Relaxed point defects in Te17Se12 (P1)

Each is one defect in a periodic cell, named by the atoms that it adds and removes. Nearby atoms may have rearranged, and its site needn't be the most stable one. Unless it was free, the lattice is the bulk crystal's, which may come from another functional.

Sb in place of one Te atom (SbSe24Te33, charge -1), relaxed in r2SCAN+rVV10:
58
Lattice="-5.344 -4.351 -9.1068 1.7408 6.1577 -9.4958 13.1208 -11.1867 0.3994" pbc="T T T"
Te 0.579 -1.562 -18.257
Se 2.386 -2.43 -16.682
Te -1.577 -0.263 -15.889
Se 6.891 -8.758 -15.516
Te 8.048 -10.877 -14.469
Te 3.63 -6.689 -14.298
Se -2.75 -1.701 -14.152
Te 1.146 0.173 -14.177
Se 4.2 -4.184 -14.116
Te 7.53 -5.859 -13.17
Te 0.529 -2.315 -13.173
Se 10.822 -8.689 -12.732
Se 8.742 -9.842 -12.311
Te 3.022 -2.991 -12.2
Te 9.971 -6.182 -11.98
Te -0.116 -5.806 -11.973
Te 1.515 1.684 -11.789
Te 4.357 -9.206 -11.273
Se 7.436 -2.94 -10.57
Se -2.711 -2.574 -10.564
Se 1.916 -0.155 -10.131
Te 1.379 -8.558 -9.917
Te 9.741 -3.807 -9.926
Te -0.411 -3.425 -9.938
Te 11.385 -8.813 -9.796
Te 4.599 -0.394 -9.827
Se 4.873 -11.088 -9.69
Te 1.58 5.777 -9.715
Te 7.604 -11.236 -9.413
Te 4.586 -5.046 -9.316
Se 2.437 3.488 -9.06
Sb 8.841 -8.017 -8.792
Te 7.501 -1.023 -8.79
Te -2.625 -0.58 -8.799
Se 5.42 -7.34 -8.665
Se 12.28 -5.599 -8.485
Se 2.16 -5.223 -8.507
Se -1.071 -5.06 -8.063
Se 9.055 -5.41 -8.029
Se 3.744 -1.974 -8.016
Se 6.751 -12.845 -7.617
Se 10.684 -8.925 -7.174
Te 6.501 -2.262 -6.519
Te 6.796 -6.756 -6.406
Se 2.114 -4.073 -6.415
Te 3.036 0.235 -6.394
Te 9.521 -13.12 -6.162
Te 6.056 -10.633 -6.023
Te 3.317 -6.182 -5.369
Te -1.139 -2.036 -5.207
Se -0.54 0.451 -4.946
Se 5.587 -8.195 -4.684
Te 9.461 -6.337 -4.617
Te 2.785 -1.176 -4.057
Te 8.908 -8.866 -3.677
Se 6.065 -4.016 -3.572
Se 3.918 -5.109 -3.216
Te 11.387 -9.521 -2.657

Sb in place of one Te atom (SbSe24Te33, charge +1), loosely relaxed in r2SCAN+rVV10:
58
Lattice="-5.344 -4.351 -9.1068 1.7408 6.1577 -9.4958 13.1208 -11.1867 0.3994" pbc="T T T"
Se 2.476 -2.396 -16.73
Te -1.586 -0.265 -15.873
Se 6.793 -8.753 -15.354
Te 3.67 -6.773 -14.423
Te 7.991 -10.856 -14.333
Se 4.249 -4.287 -14.153
Se -2.84 -1.684 -14.176
Te 1.022 0.21 -14.09
Te 0.585 -2.348 -13.198
Te 7.758 -5.835 -12.999
Se 10.797 -8.761 -12.482
Se 8.635 -9.849 -12.162
Te 3.041 -3.154 -12.211
Te -0.229 -5.872 -12.04
Te 10.115 -6.245 -11.749
Te 1.351 1.707 -11.665
Te 4.313 -8.986 -11.422
Se 7.472 -2.96 -10.618
Se -2.691 -2.642 -10.565
Se 1.834 -0.159 -10.062
Te 1.406 -8.48 -9.957
Te -0.36 -3.463 -9.929
Te 9.743 -3.756 -9.757
Te 4.529 -0.337 -9.843
Te 11.562 -8.988 -9.693
Se 4.68 -10.705 -9.61
Te 1.577 5.903 -9.614
Te 7.312 -11.111 -9.397
Te 4.814 -4.675 -9.352
Se 5.768 -7.019 -9.27
Se 2.413 3.606 -9.064
Te 7.485 -0.994 -8.862
Te 9.039 -7.997 -8.783
Te -1.111 -7.696 -8.756
Te -2.765 -0.76 -8.776
Se 2.395 -5.203 -8.598
Se 12.283 -5.471 -8.376
Se -0.956 -5.063 -8.037
Se 3.744 -1.924 -8.03
Se 9.024 -5.371 -7.925
Se 6.361 -12.517 -7.45
Se 10.658 -8.921 -7.039
Te 6.585 -6.963 -6.748
Te 6.517 -2.252 -6.587
Se 2.26 -4.228 -6.454
Te 2.941 0.288 -6.382
Te 9.555 -13.408 -6.119
Se 5.291 -8.939 -5.79
Sb 7.246 -10.716 -5.723
Te 3.086 -6.332 -5.203
Te -1.127 -2.043 -5.218
Se -0.646 0.48 -5.038
Te 9.197 -6.304 -4.608
Te 2.661 -1.173 -4.082
Se 6.01 -4.017 -3.639
Te 8.847 -8.724 -3.386
Se 3.972 -5.253 -3.143
Te 11.378 -9.556 -2.656

Sb in place of one Te atom (SbSe24Te33, atomic moments summing to 0.6 μB), relaxed in r2SCAN+rVV10:
58
Lattice="-5.344 -4.351 -9.1068 1.7408 6.1577 -9.4958 13.1208 -11.1867 0.3994" pbc="T T T"
Se 2.535 -2.409 -16.743
Te -1.589 -0.303 -15.829
Se 6.946 -8.675 -15.292
Te 3.748 -7.014 -14.814
Te 8.026 -10.858 -14.273
Se 4.282 -4.443 -14.277
Te 1.029 0.144 -14.152
Se -2.817 -1.7 -14.096
Te 0.662 -2.428 -13.246
Te 7.69 -5.766 -12.972
Se 10.852 -8.691 -12.504
Te 3.132 -3.273 -12.333
Se 8.763 -9.879 -12.111
Te -0.212 -5.891 -12.04
Te 10.049 -6.182 -11.675
Te 1.425 1.671 -11.739
Te 4.347 -8.927 -11.443
Se 7.436 -2.95 -10.665
Se -2.675 -2.636 -10.567
Se 1.711 -0.177 -10.076
Te 1.419 -8.479 -9.973
Te -0.37 -3.473 -9.932
Te 4.39 -0.369 -9.835
Te 11.647 -8.977 -9.721
Te 9.732 -3.648 -9.748
Se 4.647 -10.633 -9.615
Te 1.601 5.861 -9.555
Te 4.824 -4.656 -9.392
Te 7.275 -11.039 -9.318
Se 5.925 -6.943 -9.349
Se 2.405 3.527 -9.04
Te 7.348 -0.984 -8.916
Te 9.234 -7.924 -8.766
Te -2.721 -0.691 -8.773
Te -1.102 -7.714 -8.723
Se 2.45 -5.311 -8.585
Se 12.299 -5.432 -8.3
Se -0.989 -5.089 -8.052
Se 3.651 -1.926 -7.973
Se 9.086 -5.032 -7.732
Se 6.384 -12.574 -7.452
Se 10.78 -9.027 -7.041
Te 6.634 -6.957 -6.792
Te 6.459 -2.251 -6.632
Se 2.274 -4.313 -6.452
Te 2.908 0.29 -6.355
Te 9.603 -13.328 -6.108
Se 5.277 -8.914 -5.881
Sb 7.199 -10.714 -5.751
Te -1.11 -2.028 -5.162
Te 3.04 -6.382 -5.117
Se -0.62 0.492 -4.927
Te 9.106 -6.239 -4.599
Te 2.668 -1.181 -4.06
Se 5.98 -4.025 -3.664
Te 8.873 -8.676 -3.376
Se 3.895 -5.177 -3.12
Te 11.396 -9.473 -2.591

One Te vacancy (Se36Te50), relaxed in r2SCAN+rVV10:
86
Lattice="7.0847 10.5087 -0.3889 8.362 -6.4967 9.501 21.9463 5.4797 -9.4853" pbc="T T T"
Te 24.34 9.015 -9.259
Se 25.722 12.605 -8.765
Se 20.551 9.013 -7.688
Se 19.476 5.795 -7.176
Te 23.403 8.058 -6.855
Te 22.875 3.765 -6.666
Te 26.475 13.83 -6.499
Te 20.787 11.305 -6.262
Te 25.876 7.364 -5.652
Se 27.093 9.591 -5.417
Te 16.851 3.627 -4.96
Se 30.023 12.603 -5.009
Te 26.654 3.803 -4.804
Se 13.931 7.16 -4.713
Te 30.458 8.564 -4.494
Te 23.743 11.492 -4.445
Te 19.712 9.61 -4.344
Se 13.534 3.238 -4.185
Se 22.387 5.968 -4.152
Te 33.646 11.763 -4.197
Te 16.182 11.131 -4.076
Se 20.174 5.23 -3.908
Te 12.551 8.916 -3.433
Te 26.277 10.965 -3.408
Te 21.993 8.728 -3.165
Te 26.515 5.493 -2.49
Te 16.942 6.313 -2.366
Se 29.747 10.816 -2.348
Te 23.476 6.005 -1.409
Te 14.203 6.778 -1.443
Se 12.657 1.449 -1.349
Se 18.329 8.123 -1.286
Se 7.402 3.882 -1.214
Te 19.962 3.617 -1.096
Te 10.088 4.116 -0.991
Te 25.232 -0.178 -0.801
Se 17.285 4.408 -0.777
Te 22.823 2.557 -0.712
Se 26.9 3.795 -0.683
Te 14.817 0.37 -0.64
Te 4.851 0.672 -0.572
Te 29.559 3.378 -0.516
Te 27.117 8.773 -0.529
Te 20.912 6.658 -0.072
Se 27.851 -0.859 0.045
Te 10.076 0.172 -0.013
Te 13.257 3.791 0.083
Se 24.661 8.997 0.183
Te 10.968 7.221 0.335
Te 31.595 6.49 0.382
Se 8.33 7.371 0.381
Se 7.734 -0.719 0.739
Se 19.258 2.233 0.97
Se 9.368 2.57 0.988
Se 14.197 6.285 1.033
Se 27.701 6.876 1.129
Se 24.202 -1.551 1.201
Se 14.137 -1.253 1.2
Se 22.944 5.755 1.305
Se 4.288 -0.838 1.416
Te 22.404 1.719 2.021
Se 17.768 -0.169 2.499
Te 25.13 1.787 2.497
Te 12.291 2.799 2.482
Te 18.859 4.387 2.554
Se 7.698 0.346 2.836
Se 25.377 4.288 3.021
Te 10.889 -2.159 3.141
Te 8.741 5.002 3.068
Te 21.353 -1.769 3.358
Te 14.715 2.351 3.715
Se 15.458 4.766 4.013
Te 15.305 -2.733 4.069
Te 18.494 -2.065 4.156
Te 8.038 -1.75 4.328
Se 11.953 -0.053 4.457
Se 18.45 6.679 4.479
Te 18.5 2.835 4.756
Te 21.906 5.302 4.956
Se 18.46 -0.585 6.14
Te 14.311 5.769 6.064
Te 15.16 -0.999 6.428
Se 8.616 -0.555 6.386
Te 10.898 2.869 6.37
Te 12.302 -0.961 6.745
Se 10.895 -5.034 8.208

One Se vacancy (Se23Te34), loosely relaxed in r2SCAN+rVV10:
57
Lattice="-5.344 -4.351 -9.1068 1.7408 6.1577 -9.4958 13.1208 -11.1867 0.3994" pbc="T T T"
Te 0.528 -1.535 -18.105
Se 2.381 -2.415 -16.582
Te -1.593 -0.308 -15.769
Te 3.551 -6.799 -14.274
Se 4.192 -4.304 -14.133
Te 1.16 0.152 -14.09
Se -2.486 -1.745 -13.895
Te 7.403 -5.635 -13.18
Te 0.577 -2.369 -13.135
Se 8.18 -9.539 -12.834
Se 10.449 -8.753 -12.804
Te 3.136 -3.01 -12.209
Te 9.795 -6.154 -11.965
Te -0.117 -5.852 -11.909
Te 1.27 1.637 -11.652
Te 4.344 -9.047 -11.138
Se 7.421 -2.888 -10.522
Se -2.682 -2.6 -10.527
Te 11.286 -8.935 -10.063
Te 9.741 -3.729 -9.974
Se 1.824 -0.223 -10.049
Te -0.373 -3.445 -9.88
Te 1.311 -8.546 -9.789
Te 4.524 -0.349 -9.745
Se 4.963 -10.949 -9.618
Te 7.688 -11.141 -9.425
Te 4.537 -5.036 -9.408
Te 1.792 5.859 -9.348
Se 2.425 3.429 -8.985
Te 8.901 -7.998 -8.777
Te -2.581 -0.63 -8.768
Te 7.437 -0.993 -8.69
Se 5.564 -7.217 -8.631
Se 2.157 -5.268 -8.495
Se 9.264 -5.312 -8.022
Se -1.098 -5.029 -7.995
Se 3.644 -1.959 -7.954
Se 6.794 -12.79 -7.722
Se 12.628 -5.455 -7.742
Se 10.755 -8.906 -7.271
Te 6.414 -2.33 -6.488
Te 6.909 -6.586 -6.374
Se 2.106 -4.059 -6.421
Te 3.102 0.228 -6.294
Te 9.534 -13.076 -6.098
Te 6.118 -10.449 -6.02
Te 13.259 -6.816 -5.652
Te 3.371 -6.134 -5.417
Te -1.136 -1.999 -5.166
Se -0.502 0.483 -4.907
Se 5.706 -8.108 -4.7
Te 9.482 -6.122 -4.494
Te 2.786 -1.199 -3.983
Te 9.014 -8.706 -3.648
Se 6.029 -4.037 -3.504
Se 3.928 -5.188 -3.185
Te 11.421 -9.536 -2.588

One Se vacancy (Se23Te34, charge +2), relaxed in r2SCAN+rVV10:
57
Lattice="-5.344 -4.351 -9.1068 1.7408 6.1577 -9.4958 13.1208 -11.1867 0.3994" pbc="T T T"
Te -3.536 1.481 -18.212
Te 0.561 -1.574 -17.915
Se 2.667 -2.452 -16.78
Te -2.09 -0.052 -15.4
Te 3.639 -6.772 -14.402
Se 4.299 -4.287 -14.248
Te 0.996 0.037 -14.198
Se -2.595 -1.748 -13.63
Te 7.441 -5.686 -13.195
Te 0.62 -2.466 -13.119
Se 10.613 -8.764 -12.776
Se 8.395 -9.573 -12.553
Te 3.233 -3 -12.323
Te 9.871 -6.074 -12.006
Te -0.047 -5.849 -11.918
Te 1.245 1.66 -11.814
Te 4.224 -9.102 -11.003
Se 7.377 -3.02 -10.629
Se -2.784 -2.754 -10.449
Se 1.738 -0.098 -10.098
Te 1.443 -8.523 -10.015
Te 9.716 -3.773 -10.04
Te 11.432 -8.878 -9.949
Te 4.423 -0.332 -9.853
Te -0.441 -3.533 -9.805
Se 4.852 -11.02 -9.524
Te 4.459 -4.982 -9.478
Te 7.663 -11.194 -9.382
Te 7.455 -1.01 -8.901
Te 8.976 -7.961 -8.762
Te -2.659 -0.667 -8.828
Se 5.557 -7.125 -8.667
Se 2.383 3.377 -8.749
Se 2.095 -5.239 -8.52
Se 9.315 -5.342 -8.042
Se 3.614 -1.885 -7.987
Se -1.22 -5.148 -7.93
Se 6.719 -12.868 -7.724
Se 12.664 -5.435 -7.463
Se 10.774 -8.932 -7.228
Te 6.528 -2.256 -6.609
Se 2.045 -4.026 -6.462
Te 6.847 -6.586 -6.418
Te 3.143 0.202 -6.328
Te 9.457 -12.983 -6.085
Te 6.117 -10.463 -6.017
Te 13.402 -6.82 -5.43
Te 3.262 -6.1 -5.409
Te -1.189 -1.928 -5.23
Se -0.494 0.529 -5.003
Se 5.676 -8.121 -4.759
Te 9.521 -6.103 -4.453
Te 2.856 -1.221 -4.009
Te 9.056 -8.723 -3.722
Se 6.091 -3.967 -3.718
Se 3.994 -5.109 -3.253
Te 11.462 -9.512 -2.644

One Se vacancy (Se23Te34, charge -2), relaxed in r2SCAN+rVV10:
57
Lattice="-5.344 -4.351 -9.1068 1.7408 6.1577 -9.4958 13.1208 -11.1867 0.3994" pbc="T T T"
Te 0.589 -1.651 -18.162
Se 2.442 -2.595 -16.512
Te -1.616 -0.334 -15.702
Se 4.126 -3.891 -14.357
Te 3.833 -6.681 -14.174
Te 1.062 0.262 -14.04
Se -2.555 -1.806 -13.873
Te 7.27 -5.692 -13.302
Te 0.547 -2.267 -13.027
Se 8.03 -9.693 -12.894
Se 10.346 -9.082 -12.719
Te 3.201 -2.717 -12.308
Te 9.59 -6.232 -11.934
Te -0.011 -5.791 -11.872
Te 1.459 1.651 -11.561
Te 4.337 -9.014 -11.25
Te 9.815 -3.635 -10.677
Se 7.375 -2.957 -10.537
Se -2.749 -2.667 -10.414
Te 10.999 -9.13 -10.153
Se 2.085 -0.221 -9.996
Se 4.956 -11.019 -9.81
Te 1.413 -8.591 -9.756
Te -0.432 -3.476 -9.825
Te 4.781 -0.455 -9.713
Te 4.475 -5.107 -9.486
Te 7.681 -11.225 -9.378
Te 1.734 5.811 -9.314
Se 2.476 3.418 -8.98
Se 5.493 -7.259 -8.655
Te 7.673 -1.103 -8.67
Te -2.66 -0.633 -8.62
Te 8.864 -7.993 -8.495
Se 2.132 -5.273 -8.465
Se 9.277 -5.475 -8.043
Se -1.072 -5.169 -7.965
Se 3.847 -2.004 -7.896
Se 12.538 -5.602 -7.762
Se 6.7 -12.774 -7.631
Se 10.605 -9.107 -6.986
Te 6.99 -6.576 -6.392
Se 2.128 -3.992 -6.422
Te 6.703 -2.372 -6.401
Te 3.169 0.198 -6.278
Te 6.074 -10.41 -6.063
Te 9.467 -13.16 -5.974
Te 13.072 -7.001 -5.696
Te 3.449 -6.061 -5.403
Te -1.227 -1.962 -4.994
Se -0.7 0.566 -4.956
Te 9.503 -5.386 -4.897
Se 5.665 -8.048 -4.667
Te 2.9 -1.272 -3.993
Te 8.783 -8.611 -3.698
Se 6.111 -4.049 -3.44
Se 3.95 -5.072 -3.168
Te 11.323 -9.169 -2.736

One Se vacancy (Se23Te34, charge +1, atomic moments summing to 0.6 μB), loosely relaxed in r2SCAN+rVV10:
57
Lattice="-5.344 -4.351 -9.1068 1.7408 6.1577 -9.4958 13.1208 -11.1867 0.3994" pbc="T T T"
Te 0.541 -1.549 -18.028
Se 2.488 -2.435 -16.632
Te -1.822 -0.22 -15.634
Te 3.582 -6.746 -14.264
Se 4.216 -4.255 -14.147
Te 1.069 0.142 -14.114
Se -2.532 -1.756 -13.78
Te 7.393 -5.617 -13.186
Te 0.571 -2.388 -13.133
Se 8.249 -9.585 -12.809
Se 10.488 -8.758 -12.837
Te 3.16 -2.934 -12.24
Te 9.797 -6.117 -11.998
Te -0.072 -5.824 -11.901
Te 1.262 1.64 -11.67
Te 4.244 -9.086 -11.061
Se 7.404 -2.933 -10.549
Se -2.703 -2.627 -10.51
Te 11.291 -8.939 -10.071
Se 1.809 -0.214 -10.063
Te 9.737 -3.746 -10.014
Te 1.375 -8.542 -9.851
Te -0.394 -3.46 -9.845
Te 4.514 -0.351 -9.747
Se 4.918 -10.982 -9.561
Te 4.459 -5.018 -9.481
Te 7.678 -11.135 -9.422
Te 1.854 5.8 -9.339
Se 2.426 3.362 -8.969
Te 8.913 -7.978 -8.798
Te -2.614 -0.631 -8.78
Te 7.458 -1.011 -8.742
Se 5.568 -7.138 -8.628
Se 2.109 -5.254 -8.497
Se 9.318 -5.313 -8.041
Se -1.181 -5.081 -7.988
Se 3.634 -1.942 -7.935
Se 6.785 -12.822 -7.755
Se 12.693 -5.471 -7.722
Se 10.749 -8.9 -7.288
Te 6.467 -2.293 -6.493
Te 6.916 -6.571 -6.414
Se 2.059 -4.031 -6.435
Te 3.112 0.189 -6.295
Te 9.451 -13.035 -6.108
Te 6.127 -10.427 -6.019
Te 13.356 -6.862 -5.656
Te 3.336 -6.085 -5.406
Te -1.231 -2.031 -5.143
Se -0.482 0.402 -4.877
Se 5.725 -8.091 -4.732
Te 9.613 -6.115 -4.444
Te 2.822 -1.194 -3.958
Te 9.09 -8.708 -3.688
Se 6.052 -4.009 -3.552
Se 3.942 -5.143 -3.19
Te 11.442 -9.595 -2.569

One Se vacancy (Se23Te34, charge -1, atomic moments summing to 0.6 μB), loosely relaxed in r2SCAN+rVV10:
57
Lattice="-5.344 -4.351 -9.1068 1.7408 6.1577 -9.4958 13.1208 -11.1867 0.3994" pbc="T T T"
Te 0.54 -1.569 -18.069
Se 2.409 -2.459 -16.55
Te -1.62 -0.322 -15.727
Te 3.715 -6.806 -14.213
Se 4.204 -4.147 -14.189
Te 1.109 0.211 -14.036
Se -2.527 -1.793 -13.893
Te 7.311 -5.598 -13.248
Te 0.562 -2.337 -13.107
Se 8.079 -9.657 -12.848
Se 10.352 -8.903 -12.786
Te 3.165 -2.887 -12.258
Te 9.682 -6.23 -12.007
Te -0.055 -5.832 -11.873
Te 1.315 1.633 -11.561
Te 4.33 -9.019 -11.119
Se 7.408 -2.884 -10.57
Se -2.707 -2.633 -10.45
Te 9.814 -3.673 -10.422
Te 11.132 -8.991 -10.078
Se 1.949 -0.242 -10.009
Te 1.351 -8.548 -9.751
Te -0.384 -3.444 -9.835
Se 4.93 -11 -9.673
Te 4.644 -0.399 -9.708
Te 4.544 -5.063 -9.453
Te 7.658 -11.156 -9.392
Te 1.774 5.862 -9.331
Se 2.446 3.441 -8.993
Te 8.876 -7.866 -8.689
Se 5.571 -7.234 -8.664
Te 7.564 -1.064 -8.684
Te -2.643 -0.634 -8.692
Se 2.183 -5.266 -8.483
Se 9.272 -5.332 -8.116
Se -1.078 -5.065 -7.953
Se 3.735 -2.006 -7.923
Se 12.589 -5.522 -7.76
Se 6.746 -12.773 -7.662
Se 10.706 -8.954 -7.226
Te 6.983 -6.51 -6.352
Se 2.139 -4.041 -6.415
Te 6.585 -2.392 -6.446
Te 3.121 0.178 -6.281
Te 9.465 -13.092 -6.036
Te 6.161 -10.387 -6.047
Te 13.136 -6.918 -5.681
Te 3.436 -6.107 -5.398
Te -1.231 -2.059 -5.048
Se -0.562 0.419 -4.863
Se 5.777 -8.059 -4.654
Te 9.41 -5.721 -4.64
Te 2.844 -1.229 -3.96
Te 8.997 -8.685 -3.643
Se 6.07 -4.017 -3.479
Se 3.953 -5.131 -3.171
Te 11.439 -9.438 -2.599

As in place of one Se atom (AsSe23Te34, charge -1), relaxed in r2SCAN+rVV10:
58
Lattice="-5.344 -4.351 -9.1068 1.7408 6.1577 -9.4958 13.1208 -11.1867 0.3994" pbc="T T T"
Se 2.409 -2.395 -16.725
Te -1.575 -0.206 -15.858
Se 6.852 -8.785 -15.458
Te 8.071 -10.815 -14.32
Te 3.638 -6.666 -14.256
Te 1.023 0.276 -14.152
Se 4.205 -4.156 -14.114
Se -2.688 -1.676 -14.116
Te 0.511 -2.264 -13.187
Te 7.63 -5.84 -13.061
Se 10.849 -8.781 -12.41
Se 8.59 -9.653 -12.189
Te 3.043 -2.888 -12.233
Te 10.114 -6.03 -11.95
Te -0.131 -5.755 -12.01
Te 1.445 1.75 -11.707
Te 4.372 -9.205 -11.193
Se 7.53 -2.952 -10.556
Se -2.884 -2.692 -10.638
Se 1.988 -0.166 -10.166
Te -0.537 -3.417 -10.055
Te 1.344 -8.526 -9.988
Te 4.699 -0.383 -9.901
Te 9.794 -3.846 -9.812
Te 11.373 -8.947 -9.684
Te 1.566 5.78 -9.674
Se 4.868 -11.075 -9.589
Te 4.538 -5.131 -9.452
Te 7.602 -11.268 -9.345
Se 2.443 3.486 -9.062
Te 8.843 -8.123 -8.953
Te -1.172 -7.693 -8.767
Te 7.589 -0.998 -8.814
Te -2.631 -0.745 -8.725
Se 5.385 -7.353 -8.579
Se 2.11 -5.19 -8.64
Se 12.28 -5.654 -8.402
Se 9.041 -5.579 -8.054
Se -1.1 -5.05 -8.113
Se 3.798 -1.947 -8.082
Se 6.714 -12.821 -7.519
Se 11.08 -9.599 -6.667
Se 2.079 -3.981 -6.577
Te 6.563 -2.268 -6.56
Te 3.136 0.236 -6.481
Te 6.691 -6.72 -6.302
Te 9.495 -13.2 -6.066
Te 6.003 -10.575 -5.901
As -0.502 0.674 -5.476
Te 3.175 -6.085 -5.426
Te -1.043 -1.956 -5.4
Se 5.404 -8.151 -4.629
Te 9.342 -6.282 -4.558
Te 2.811 -1.222 -4.203
Te 8.958 -8.849 -3.6
Se 6.058 -4.001 -3.635
Se 3.845 -4.976 -3.313
Te 11.508 -9.479 -2.894

As in place of one Se atom (AsSe23Te34, charge +1), relaxed in r2SCAN+rVV10:
58
Lattice="-5.344 -4.351 -9.1068 1.7408 6.1577 -9.4958 13.1208 -11.1867 0.3994" pbc="T T T"
Te 0.545 -1.855 -18.009
Se 2.493 -2.674 -16.634
Te -1.985 0.607 -16.473
Se 7.429 -8.704 -15.78
Te 8.43 -10.966 -14.79
Te 3.663 -6.734 -14.403
Se 4.325 -4.276 -14.011
Te 1.019 0.11 -13.839
Te 7.698 -5.953 -13.36
Se 11.22 -8.566 -13.225
Te 0.589 -2.472 -13.104
Se 9.448 -10.073 -12.594
Te 10.178 -6.191 -12.191
Te 3.001 -3.332 -12.055
Te -0.22 -5.867 -11.804
Te 1.078 1.584 -11.419
Te 4.321 -8.827 -10.955
Se 7.253 -3.303 -10.516
Se -2.525 -2.772 -10.514
Te 11.383 -8.595 -10.179
Te 9.673 -3.934 -9.981
Te 1.485 -8.562 -9.846
Se 1.704 -0.187 -9.758
Te 4.484 -0.435 -9.741
Te 7.75 -10.953 -9.555
Se 4.983 -10.891 -9.633
Te -0.297 -3.532 -9.572
Se 2.599 3.928 -9.564
Te -2.452 -0.529 -9.171
Te 4.665 -5.078 -9.064
Te 7.386 -1.23 -8.939
Se 5.369 -7.507 -8.79
Se 12.358 -5.501 -8.744
Te 8.771 -7.834 -8.446
Se 2.219 -5.408 -8.271
Se 3.7 -2.096 -7.987
Se 6.986 -12.66 -7.796
Se -1.019 -5.254 -7.761
Se 9.122 -5.343 -7.808
Se 11.001 -8.809 -7.563
Te 6.497 -2.223 -6.489
Te 9.762 -12.68 -6.326
Se 2.209 -4.192 -6.221
Te 6.127 -10.566 -6.117
Te 2.695 0.009 -6.145
Te 6.543 -6.459 -5.793
Te -0.984 -1.585 -5.212
Te 3.306 -6.304 -5.135
As 12.219 -10.114 -4.92
Se 1.316 1.814 -4.694
Te 9.107 -6.418 -4.554
Se 5.627 -8.339 -4.364
Te 2.682 -1.579 -3.896
Te 8.695 -8.996 -3.578
Se 6.056 -3.957 -3.529
Se 4.045 -5.223 -2.992
Te 11.354 -8.964 -2.726
Te -0.467 -0.278 -1.178

As in place of one Se atom (AsSe23Te34, atomic moments summing to 0.6 μB), relaxed in r2SCAN+rVV10:
58
Lattice="-5.344 -4.351 -9.1068 1.7408 6.1577 -9.4958 13.1208 -11.1867 0.3994" pbc="T T T"
Te 0.476 -1.495 -18.063
Se 2.486 -2.37 -16.762
Te -1.954 -0.186 -15.82
Se 6.788 -8.615 -15.464
Te 7.891 -10.762 -14.684
Te 3.646 -6.641 -14.383
Se 4.272 -4.152 -14.18
Se -2.926 -1.837 -14.201
Te 0.967 0.255 -14.13
Te 0.549 -2.32 -13.258
Te 7.559 -5.872 -13.094
Se 10.739 -8.79 -12.656
Se 8.735 -9.984 -12.308
Te 3.053 -2.962 -12.294
Te -0.067 -5.838 -12.055
Te 9.983 -6.22 -11.913
Te 1.262 1.679 -11.659
Te 4.181 -9.205 -11.084
Se 7.645 -3.05 -10.562
Se -2.626 -2.591 -10.627
Se 1.911 -0.202 -10.117
Te 1.33 -8.465 -9.941
Te -0.334 -3.453 -9.92
Te 4.641 -0.352 -9.915
Te 11.489 -8.923 -9.783
Te 10.003 -3.921 -9.735
Se 4.86 -11.093 -9.557
Te 1.607 5.909 -9.579
Te 7.631 -11.225 -9.411
Te 4.595 -5.087 -9.412
Se 2.39 3.505 -9.111
Te 7.569 -1.04 -8.952
Te -2.63 -0.719 -8.82
Te 8.919 -8.104 -8.681
Se 5.453 -7.349 -8.672
Se 2.173 -5.225 -8.574
As 12.268 -5.683 -8.371
Se 3.798 -1.996 -8.161
Se -1.139 -5.025 -8.034
Se 9.036 -5.464 -7.936
Se 6.746 -12.898 -7.704
Se 10.731 -8.977 -7.116
Te 6.551 -2.219 -6.64
Se 2.152 -4.016 -6.511
Te 3.049 0.179 -6.515
Te 6.708 -6.754 -6.362
Te 9.484 -13.162 -6.134
Te 6.071 -10.646 -5.952
Te 3.2 -6.142 -5.407
Te -1.156 -2.018 -5.248
Se -0.526 0.476 -5.053
Se 5.536 -8.285 -4.703
Te 9.349 -6.259 -4.471
Te 2.845 -1.199 -4.151
Se 6.108 -3.956 -3.748
Te 8.956 -8.85 -3.636
Se 4.035 -5.156 -3.28
Te 11.451 -9.535 -2.704

One interstitial H atom (HSe24Te34, charge +1), loosely relaxed in r2SCAN+rVV10:
59
Lattice="-5.344 -4.351 -9.1068 1.7408 6.1577 -9.4958 13.1208 -11.1867 0.3994" pbc="T T T"
Te 0.609 -1.538 -18.225
Se 2.405 -2.428 -16.64
Te -1.602 -0.27 -15.876
Se 6.807 -8.929 -15.703
Te 7.979 -11.015 -14.547
Te 3.601 -6.665 -14.278
Se -2.838 -1.687 -14.161
Se 4.199 -4.17 -14.11
Te 1.01 0.206 -14.061
Te 7.557 -5.901 -13.181
Te 0.528 -2.354 -13.152
Se 10.677 -8.824 -12.705
Se 8.471 -9.781 -12.444
Te 3.026 -2.994 -12.188
Te 9.983 -6.176 -11.962
Te -0.111 -5.838 -11.977
Te 1.268 1.672 -11.607
Te 4.427 -9.094 -11.19
Se 7.433 -2.872 -10.616
Se -2.618 -2.663 -10.562
Te 9.787 -3.676 -10.116
Te 11.385 -9.063 -10.015
Se 1.837 -0.21 -10.029
Te 1.395 -8.518 -9.851
Te -0.295 -3.48 -9.879
Te 4.556 -0.364 -9.801
Te 1.699 5.813 -9.727
Se 5.068 -10.961 -9.619
Te 7.766 -11.332 -9.468
Te 4.637 -5.032 -9.287
Se 2.512 3.49 -9.112
Te 8.86 -8.399 -8.76
Te 7.472 -0.985 -8.779
Te -2.526 -0.769 -8.752
Se 12.354 -5.656 -8.711
Se 5.513 -7.31 -8.624
Se 2.216 -5.232 -8.472
Se 8.809 -5.241 -8.183
Se -1.009 -5.072 -7.999
Se 3.72 -1.963 -7.997
Se 6.817 -12.856 -7.697
H 9.992 -5.089 -7.31
Se 10.728 -9.01 -7.191
Te 6.478 -2.229 -6.511
Se 2.152 -4.065 -6.384
Te 2.998 0.212 -6.38
Te 6.786 -6.749 -6.275
Te 9.541 -13.185 -6.105
Te 6.063 -10.583 -5.964
Te 3.24 -6.178 -5.303
Te -1.116 -2.071 -5.188
Se -0.511 0.43 -5.012
Se 5.591 -8.267 -4.635
Te 9.373 -6.267 -4.484
Te 2.778 -1.177 -4.025
Te 8.967 -8.866 -3.623
Se 6.092 -4.005 -3.549
Se 3.99 -5.177 -3.159
Te 11.46 -9.603 -2.665
